Relaxed structures: In0.1875Al0.625Ga0.1875As/Al0.6875Ga0.3125As0.8125Sb0.1875 on GaAs(001)

Each layer is strained to the substrate's lattice, and an alloy is one quasirandom cell.

A superlattice of the two layers (Al33As44Ga10In5Sb4), relaxed in r2SCAN:
96
Lattice="7.9917 0 0 0 7.9917 0 0 0 35.0171" pbc="T T T"
Al 3.974 3.999 0.716
Al 3.998 7.989 0.733
In 7.986 7.975 0.744
In 0.031 4.015 0.779
As 5.877 3.997 2.237
As 5.893 0 2.277
As 2.129 4 2.286
As 2.097 7.989 2.275
Al 2.046 2.006 3.682
Al 5.947 2.017 3.671
Al 2.045 5.989 3.683
Ga 5.939 5.976 3.677
As 7.989 2.09 5.019
As 7.988 5.91 5.024
As 4 1.995 5.154
As 3.99 5.998 5.163
Al 3.998 0.002 6.572
In 7.99 0.004 6.571
Al 3.994 3.996 6.562
Ga 7.987 4 6.553
As 2.011 3.997 7.992
As 5.975 3.992 7.992
As 2.109 0.003 8.087
As 5.884 0.008 8.084
Al 2.044 5.975 9.449
Ga 5.94 5.978 9.447
Al 2.048 2.021 9.456
Al 5.945 2.018 9.458
As 7.99 1.998 10.755
As 7.988 5.996 10.754
As 4 2.016 10.966
As 3.991 5.978 10.963
Al 3.994 -0.001 12.394
In 7.988 0 12.393
Al 4.006 3.998 12.412
In 7.971 3.999 12.386
As 2.093 0 13.929
As 5.894 0.004 13.93
As 2.085 3.995 13.894
As 5.899 3.992 13.947
Al 2.027 2.021 15.316
Al 2.022 5.969 15.308
Al 5.96 1.993 15.356
Ga 5.954 5.999 15.353
As 0.015 2.01 16.72
As 0.014 5.979 16.718
As 3.975 2.017 16.789
As 3.965 5.974 16.786
Al 0.095 7.99 18.118
Al 3.999 3.998 18.229
Ga 7.984 3.996 18.189
Al 3.893 7.99 18.157
As 1.99 3.999 19.619
As 5.996 3.999 19.658
As 1.985 7.985 19.664
Sb 5.999 7.984 19.659
Al 1.998 2.022 21.057
Al 1.988 5.964 21.074
Al 5.99 2.09 21.176
Al 5.999 5.897 21.195
As 0.037 2.037 22.515
As 3.957 2.034 22.549
As 3.954 5.948 22.553
As 0.038 5.954 22.56
Ga 0.079 0.022 23.904
Al 3.898 7.986 23.919
Al 0.017 3.971 24.003
Al 3.979 3.991 24.035
As 1.979 0.018 25.432
Sb 6.009 0.015 25.447
As 1.978 3.974 25.43
As 6.016 3.961 25.436
Ga 1.921 5.973 26.812
Ga 1.984 2.021 26.894
Ga 6.105 5.892 26.92
Al 6.008 2.097 27.015
As 0.04 2.03 28.401
As 3.96 2.049 28.362
As 0.054 5.956 28.389
Sb 3.974 5.965 28.369
Al 3.892 0.116 29.818
Al 0.102 7.99 29.772
Al 3.977 3.902 29.943
Ga 0.049 3.993 29.891
As 1.996 0.018 31.328
Sb 5.996 0.014 31.314
As 6.001 3.973 31.323
As 2.015 3.978 31.377
Al 2.014 1.988 32.797
Al 5.956 5.895 32.83
Al 2.039 6.002 32.759
Al 5.985 2.089 32.869
As 0.02 5.978 34.116
As 0.023 2.015 34.173
As 3.981 2.002 34.301
As 3.978 5.989 34.294
